Relaxed point defects in BaGdO2 (R-3m)

Each is one defect in a periodic cell, named by the atoms that it adds and removes. Nearby atoms may have rearranged, and its site needn't be the most stable one. Unless it was free, the lattice is the bulk crystal's, which may come from another functional.

One interstitial O atom (Ba16Gd16O33, net moment 0.5 μB), relaxed in r2SCAN with the lattice free:
65
Lattice="7.187 4.1519 6.2931 7.187 -4.1519 -6.2931 0 8.3022 -6.292" pbc="T T T"
O 7.188 2.04 -10.57
O 5.389 5.216 -10.623
O 8.987 5.216 -10.623
Gd 3.586 6.215 -9.396
Gd 7.188 6.225 -9.404
Gd 10.791 6.215 -9.396
Gd 7.188 -0.007 -9.25
O 7.188 4.14 -8.267
O 7.188 -0.006 -7.077
Ba 7.188 2.184 -6.263
Ba 1.797 5.181 -6.266
Ba 5.363 5.209 -6.291
Ba 9.013 5.209 -6.291
Ba 12.579 5.181 -6.266
Ba 3.604 8.26 -6.294
Ba 7.188 8.293 -6.282
Ba 10.773 8.26 -6.294
O 3.64 6.251 -4.375
O 10.736 6.251 -4.375
O 3.622 -0.026 -4.331
O 10.755 -0.026 -4.331
O 1.772 3.118 -4.277
O 5.424 3.09 -4.328
O 8.953 3.09 -4.328
O 12.604 3.118 -4.277
O 7.188 6.213 -4.321
O 5.386 9.336 -4.322
O 8.991 9.336 -4.322
O 7.188 -0.011 -4.172
Gd 3.608 4.156 -3.188
Gd 10.769 4.156 -3.188
Gd 1.813 7.264 -3.184
Gd 12.563 7.264 -3.184
Gd 5.397 1.027 -3.115
Gd 8.979 1.027 -3.115
Gd 7.188 4.154 -3.096
Gd 5.397 7.262 -3.146
Gd 8.979 7.262 -3.146
Gd 7.188 10.365 -3.145
O 3.593 2.073 -1.975
O 10.784 2.073 -1.975
O 5.394 5.195 -1.965
O 8.983 5.195 -1.965
O 2.027 5.316 -2.049
O 12.35 5.316 -2.049
O 3.606 8.3 -1.962
O 7.188 8.297 -1.956
O 10.771 8.3 -1.962
O 5.376 -1.053 -1.932
O 9 -1.053 -1.932
O 7.188 2.08 -1.933
Ba 1.898 3.049 0.026
Ba 12.479 3.049 0.026
Ba 5.433 3.118 -0.003
Ba 8.944 3.118 -0.003
Ba 3.607 6.23 -0.011
Ba 7.188 6.221 0.027
Ba 10.77 6.23 -0.011
Ba 7.188 12.431 -0.012
O 7.188 4.092 1.921
Gd 5.395 5.167 3.111
Gd 8.982 5.167 3.111
O 7.188 5.959 4.248
O 5.394 3.097 4.329
O 8.982 3.097 4.329
